Relaxed point defects in Bi3Te2S (P-3m1)

Each is one defect in a periodic cell, named by the atoms that it adds and removes. Nearby atoms may have rearranged, and its site needn't be the most stable one. Unless it was free, the lattice is the bulk crystal's, which may come from another functional.

I in place of one Te atom (Bi42IS14Te27, charge +1), relaxed in r2SCAN+rVV10:
84
Lattice="8.6349 7.478 0 10.7936 -3.739 0 -4.3175 0 -24.0447" pbc="T T T"
S 2.176 -1.237 -22.794
S 6.487 -1.216 -22.815
S -0.006 2.504 -22.792
S 4.318 2.52 -22.791
S 8.632 2.508 -22.792
S 12.947 2.521 -22.804
S 6.479 6.249 -22.804
Bi 0.014 0.033 -21.565
Bi 4.286 0.031 -21.569
Bi 8.582 -0.004 -21.623
Bi 2.152 3.727 -21.565
Bi 10.845 3.733 -21.617
Bi 6.474 3.803 -21.618
Bi 15.115 3.763 -21.561
Te 4.32 -2.481 -19.486
Te 8.657 -2.486 -19.484
Te 2.167 1.257 -19.482
Te 4.322 4.99 -19.485
Te 6.492 1.259 -19.44
Te 10.8 1.262 -19.434
Te 8.635 4.993 -19.442
Bi 6.48 -1.11 -17.554
Bi 12.84 2.434 -17.555
Bi 6.595 6.169 -17.559
Bi 2.187 -1.234 -17.367
Bi -0.003 2.477 -17.362
Bi 4.306 2.525 -17.366
Bi 8.637 2.501 -17.329
Te -0.008 -0.049 -15.631
Te 4.355 -0.008 -15.638
Te 8.617 -0.036 -15.628
Te 2.141 3.745 -15.629
Te 6.476 3.75 -15.619
Te 10.826 3.711 -15.621
I 15.116 3.718 -15.625
Bi 2.163 1.26 -12.868
Bi 6.479 1.259 -12.866
Bi 10.797 1.259 -12.867
Bi 8.642 5.004 -12.861
Bi 8.646 -2.48 -12.84
Bi 4.315 4.998 -12.844
Bi 12.951 5.009 -12.842
Bi 8.636 2.487 -11.159
Bi 2.147 -1.24 -11.144
Bi 6.479 -1.244 -11.142
Bi 10.811 -1.246 -11.147
Bi 4.316 2.475 -11.149
Bi 12.939 2.486 -11.143
Bi 6.48 6.219 -11.142
Te -0.002 0.015 -8.408
Te 4.316 0.014 -8.406
Te 8.633 0.012 -8.411
Te 12.953 0.011 -8.409
Te 6.473 3.749 -8.412
Te 15.111 3.749 -8.411
Te 10.792 3.755 -8.41
Bi 8.635 -2.5 -6.637
Bi 2.161 1.239 -6.633
Bi 6.48 1.239 -6.636
Bi 10.795 1.239 -6.639
Bi 15.114 1.238 -6.636
Bi 8.634 4.976 -6.638
Bi 12.955 4.977 -6.638
Te 6.465 -1.259 -4.579
Te 10.782 -1.258 -4.579
Te 4.312 2.48 -4.579
Te 8.627 2.48 -4.581
Te 12.944 2.479 -4.579
Te 6.468 6.22 -4.578
Te 10.784 6.218 -4.579
Bi 0.009 -0.022 -2.492
Bi 4.327 -0.022 -2.49
Bi 8.643 -0.021 -2.491
Bi 12.96 -0.022 -2.491
Bi 6.485 3.715 -2.489
Bi 10.803 3.719 -2.491
Bi 15.12 3.716 -2.49
S 8.634 -2.513 -1.261
S 2.156 1.221 -1.261
S 6.471 1.223 -1.26
S 10.787 1.224 -1.263
S 15.105 1.219 -1.26
S 8.627 4.961 -1.259
S 12.948 4.959 -1.258

I in place of one Te atom (Bi42IS14Te27, charge -1), relaxed in r2SCAN+rVV10:
84
Lattice="8.6349 7.478 0 10.7936 -3.739 0 -4.3175 0 -24.0447" pbc="T T T"
S 2.161 -1.24 -22.776
S 6.465 -1.234 -22.758
S -0.002 2.502 -22.761
S 4.317 2.504 -22.765
S 8.639 2.503 -22.755
S 12.944 2.493 -22.765
S 6.467 6.249 -22.76
Bi 6.472 3.76 -21.551
Bi -0.001 0.014 -21.546
Bi 4.306 0.016 -21.542
Bi 8.631 0.016 -21.546
Bi 2.152 3.746 -21.543
Bi 10.792 3.751 -21.539
Bi 15.097 3.756 -21.544
Te 8.64 -2.493 -19.458
Te 10.794 1.245 -19.451
Te 6.478 1.251 -19.453
Te 4.317 4.984 -19.451
Te 8.64 4.99 -19.454
Te 4.319 -2.488 -19.446
Te 2.158 1.246 -19.448
Bi 2.156 -1.239 -17.408
Bi 6.479 -1.228 -17.411
Bi -0.001 2.503 -17.413
Bi 4.322 2.507 -17.409
Bi 8.632 2.507 -17.418
Bi 12.956 2.501 -17.409
Bi 6.472 6.248 -17.418
Te -0.006 -0.021 -15.629
Te 4.317 -0.025 -15.634
Te 8.636 -0.013 -15.629
Te 2.151 3.717 -15.632
Te 6.476 3.727 -15.634
Te 10.787 3.712 -15.634
Te 15.109 3.718 -15.631
Bi 8.637 -2.472 -12.9
Bi 2.161 1.257 -12.905
Bi 6.47 1.253 -12.904
Bi 10.795 1.252 -12.905
Bi 4.308 4.992 -12.91
Bi 8.635 4.991 -12.932
Bi 12.963 4.989 -12.908
Bi 2.151 -1.272 -11.209
Bi 6.466 -1.26 -11.178
Bi 10.79 -1.257 -11.184
Bi 4.31 2.486 -11.182
Bi 8.626 2.484 -11.199
Bi 12.942 2.479 -11.188
Bi 6.471 6.223 -11.212
Te 4.268 0.018 -8.473
Te 8.65 0.029 -8.469
Te 15.094 3.712 -8.474
Te 0.014 -0.011 -8.419
Te 12.947 0.018 -8.406
Te 6.486 3.774 -8.426
Te 10.742 3.754 -8.42
Bi 8.675 -2.561 -6.767
Bi 6.477 1.281 -6.792
Bi 12.893 4.929 -6.768
Bi 2.163 1.238 -6.621
Bi 10.796 1.223 -6.614
Bi 15.093 1.215 -6.61
Bi 8.618 4.969 -6.537
I 6.464 -1.254 -4.571
Te 10.743 -1.258 -4.625
Te 8.595 2.445 -4.624
Te 4.315 2.47 -4.607
Te 12.943 2.509 -4.62
Te 10.828 6.229 -4.608
Te 6.45 6.264 -4.609
Bi 12.924 -0.018 -2.574
Bi -0.034 -0.035 -2.53
Bi 6.503 3.7 -2.52
Bi 10.78 3.757 -2.537
Bi 4.228 0.039 -2.381
Bi 8.713 0.016 -2.394
Bi 15.089 3.633 -2.371
S 8.658 -2.531 -1.265
S 10.804 1.24 -1.264
S 15.085 1.199 -1.281
S 2.119 1.254 -1.267
S 6.497 1.272 -1.261
S 8.633 4.97 -1.29
S 12.894 4.957 -1.27

I in place of one Te atom (Bi42IS14Te27, charge +1), relaxed in HSE06:
84
Lattice="8.6349 7.478 0 10.7936 -3.739 0 -4.3175 0 -24.0447" pbc="T T T"
S 2.159 -1.203 -22.617
S 6.476 -1.206 -22.615
S -0.003 2.536 -22.612
S 4.322 2.532 -22.615
S 8.633 2.532 -22.613
S 12.95 2.531 -22.614
S 6.476 6.272 -22.614
Bi -0.024 0.044 -21.413
Bi 4.294 0.044 -21.414
Bi 8.608 0.043 -21.412
Bi 2.135 3.781 -21.415
Bi 6.452 3.781 -21.414
Bi 10.769 3.782 -21.416
Bi 15.086 3.781 -21.415
Te 4.327 -2.464 -19.343
Te 8.645 -2.466 -19.342
Te 2.171 1.277 -19.341
Te 6.483 1.28 -19.338
Te 10.805 1.278 -19.342
Te 4.329 5.014 -19.34
Te 8.647 5.016 -19.342
Bi 2.153 -1.218 -17.313
Bi 6.474 -1.217 -17.315
Bi -0.008 2.52 -17.316
Bi 4.314 2.518 -17.311
Bi 8.63 2.522 -17.315
Bi 12.949 2.519 -17.314
Bi 6.474 6.258 -17.314
Te 0 0.006 -15.561
Te 4.319 0.005 -15.56
Te 8.636 0.01 -15.56
Te 2.158 3.738 -15.569
Te 6.476 3.742 -15.566
Te 10.797 3.746 -15.565
Te 15.113 3.745 -15.563
Bi 8.638 -2.471 -12.875
Bi 2.162 1.257 -12.867
Bi 6.47 1.253 -12.873
Bi 10.797 1.255 -12.869
Bi 4.314 4.99 -12.875
Bi 8.636 4.996 -12.891
Bi 12.964 4.987 -12.875
Bi 2.157 -1.269 -11.206
Bi 6.472 -1.257 -11.184
Bi 10.792 -1.258 -11.182
Bi 4.316 2.48 -11.184
Bi 8.625 2.485 -11.2
Bi 12.952 2.479 -11.187
Bi 6.474 6.223 -11.209
Te 0.028 -0.026 -8.506
Te 4.289 0.011 -8.531
Te 8.659 0.01 -8.528
Te 12.95 0.006 -8.475
Te 10.759 3.72 -8.508
Te 15.109 3.711 -8.538
Te 6.484 3.766 -8.507
Bi 8.695 -2.569 -6.856
Bi 6.482 1.287 -6.871
Bi 12.883 4.917 -6.862
Bi 2.172 1.226 -6.721
Bi 10.794 1.194 -6.716
Bi 15.093 1.222 -6.724
Bi 8.636 4.954 -6.67
I 6.473 -1.272 -4.691
Te 10.776 -1.269 -4.696
Te 8.611 2.448 -4.697
Te 4.312 2.459 -4.699
Te 12.946 2.473 -4.697
Te 6.472 6.232 -4.694
Te 10.812 6.197 -4.695
Bi 12.977 -0.048 -2.667
Bi -0.022 -0.07 -2.635
Bi 6.527 3.675 -2.632
Bi 10.814 3.728 -2.636
Bi 4.253 0.02 -2.536
Bi 8.743 -0.002 -2.539
Bi 15.115 3.612 -2.536
S 8.653 -2.555 -1.419
S 2.168 1.217 -1.402
S 6.484 1.238 -1.417
S 10.802 1.206 -1.4
S 15.102 1.208 -1.404
S 8.638 4.946 -1.429
S 12.929 4.946 -1.419

I in place of one Te atom (Bi42IS14Te27, charge -1), relaxed in HSE06:
84
Lattice="8.6349 7.478 0 10.7936 -3.739 0 -4.3175 0 -24.0447" pbc="T T T"
S 2.152 -1.221 -22.602
S 6.461 -1.217 -22.597
S -0.011 2.523 -22.598
S 4.309 2.521 -22.6
S 8.63 2.523 -22.594
S 12.938 2.515 -22.597
S 6.463 6.264 -22.599
Bi -0.021 0.04 -21.404
Bi 4.292 0.036 -21.404
Bi 8.612 0.04 -21.405
Bi 2.135 3.77 -21.404
Bi 6.451 3.78 -21.409
Bi 10.774 3.773 -21.399
Bi 15.085 3.779 -21.407
Te 4.316 -2.473 -19.332
Te 8.636 -2.479 -19.339
Te 2.154 1.261 -19.332
Te 6.47 1.265 -19.334
Te 10.791 1.261 -19.334
Te 4.316 5.002 -19.334
Te 8.634 5.006 -19.336
Bi 2.154 -1.214 -17.308
Bi 6.474 -1.206 -17.315
Bi -0.006 2.524 -17.313
Bi 4.316 2.529 -17.313
Bi 8.63 2.529 -17.32
Bi 12.952 2.526 -17.311
Bi 6.47 6.267 -17.317
Te -0.004 -0.006 -15.562
Te 4.324 -0.002 -15.559
Te 8.638 0.004 -15.562
Te 2.157 3.732 -15.567
Te 6.479 3.738 -15.566
Te 10.793 3.735 -15.564
Te 15.115 3.738 -15.564
Bi 8.632 -2.471 -12.896
Bi 2.157 1.257 -12.897
Bi 6.465 1.253 -12.896
Bi 10.79 1.252 -12.898
Bi 4.307 4.994 -12.901
Bi 8.631 4.992 -12.92
Bi 12.957 4.987 -12.899
Bi 2.157 -1.268 -11.222
Bi 6.47 -1.257 -11.195
Bi 10.798 -1.256 -11.197
Bi 4.314 2.483 -11.199
Bi 8.63 2.484 -11.216
Bi 12.95 2.477 -11.198
Bi 6.476 6.22 -11.226
Te 0.015 -0.034 -8.489
Te 4.26 0.002 -8.538
Te 8.649 0.01 -8.533
Te 12.944 0.003 -8.471
Te 10.74 3.733 -8.489
Te 15.091 3.689 -8.534
Te 6.477 3.755 -8.487
Bi 6.485 1.263 -6.883
Bi 12.888 4.902 -6.866
Bi 8.681 -2.582 -6.849
Bi 2.161 1.217 -6.713
Bi 10.802 1.197 -6.704
Bi 15.092 1.192 -6.699
Bi 8.625 4.943 -6.622
I 6.456 -1.269 -4.688
Te 10.752 -1.27 -4.732
Te 8.604 2.436 -4.735
Te 4.313 2.457 -4.725
Te 12.947 2.484 -4.737
Te 6.457 6.249 -4.719
Te 10.841 6.212 -4.725
Bi -0.021 -0.056 -2.67
Bi 12.943 -0.041 -2.717
Bi 6.518 3.674 -2.664
Bi 10.804 3.742 -2.677
Bi 4.242 0.021 -2.533
Bi 8.727 -0.007 -2.543
Bi 15.1 3.61 -2.528
S 8.641 4.947 -1.467
S 8.663 -2.56 -1.433
S 2.141 1.23 -1.433
S 10.806 1.215 -1.433
S 15.09 1.194 -1.441
S 6.5 1.259 -1.429
S 12.899 4.946 -1.43

I in place of one Te atom (Bi42IS14Te27, atomic moments summing to 0.7 μB), relaxed in HSE06:
84
Lattice="8.6349 7.478 0 10.7936 -3.739 0 -4.3175 0 -24.0447" pbc="T T T"
S 2.156 -1.208 -22.612
S 6.471 -1.209 -22.607
S -0.007 2.531 -22.606
S 4.318 2.529 -22.607
S 8.631 2.529 -22.605
S 12.946 2.527 -22.606
S 6.472 6.27 -22.607
Bi -0.023 0.043 -21.41
Bi 4.293 0.043 -21.41
Bi 8.61 0.042 -21.409
Bi 2.135 3.779 -21.412
Bi 6.454 3.781 -21.411
Bi 10.77 3.781 -21.41
Bi 15.086 3.782 -21.411
Te 4.323 -2.467 -19.339
Te 8.643 -2.469 -19.341
Te 2.167 1.272 -19.339
Te 6.478 1.275 -19.337
Te 10.801 1.273 -19.34
Te 4.324 5.009 -19.338
Te 8.644 5.013 -19.34
Bi 2.156 -1.214 -17.313
Bi 6.476 -1.212 -17.314
Bi -0.005 2.524 -17.316
Bi 4.316 2.524 -17.312
Bi 8.632 2.526 -17.317
Bi 12.951 2.524 -17.313
Bi 6.475 6.264 -17.316
Te 0 0.002 -15.564
Te 4.317 0.003 -15.561
Te 8.636 0.008 -15.564
Te 2.156 3.736 -15.571
Te 6.475 3.742 -15.569
Te 10.795 3.743 -15.568
Te 15.111 3.741 -15.564
Bi 8.641 -2.47 -12.887
Bi 2.164 1.26 -12.883
Bi 6.473 1.254 -12.886
Bi 10.799 1.257 -12.885
Bi 4.316 4.993 -12.888
Bi 8.638 4.996 -12.906
Bi 12.966 4.99 -12.888
Bi 2.157 -1.267 -11.21
Bi 6.473 -1.256 -11.186
Bi 10.792 -1.256 -11.186
Bi 4.316 2.481 -11.187
Bi 8.625 2.486 -11.204
Bi 12.951 2.48 -11.19
Bi 6.476 6.226 -11.211
Te 0.03 -0.028 -8.493
Te 4.283 0.004 -8.521
Te 8.659 0.012 -8.519
Te 12.952 0.004 -8.461
Te 10.753 3.726 -8.491
Te 15.107 3.703 -8.524
Te 6.485 3.766 -8.493
Bi 6.485 1.285 -6.866
Bi 12.884 4.909 -6.851
Bi 8.699 -2.573 -6.844
Bi 2.174 1.221 -6.703
Bi 10.803 1.195 -6.7
Bi 15.097 1.214 -6.702
Bi 8.636 4.951 -6.642
I 6.472 -1.271 -4.689
Te 10.769 -1.267 -4.711
Te 8.609 2.446 -4.711
Te 4.317 2.462 -4.708
Te 12.946 2.48 -4.712
Te 6.467 6.241 -4.702
Te 10.825 6.205 -4.707
Bi 12.966 -0.046 -2.68
Bi -0.018 -0.062 -2.645
Bi 6.528 3.676 -2.643
Bi 10.812 3.733 -2.648
Bi 4.253 0.02 -2.531
Bi 8.742 -0.002 -2.535
Bi 15.114 3.606 -2.53
S 8.659 -2.554 -1.423
S 2.162 1.224 -1.411
S 6.495 1.244 -1.42
S 10.811 1.213 -1.407
S 15.101 1.199 -1.413
S 8.641 4.949 -1.438
S 12.924 4.948 -1.422
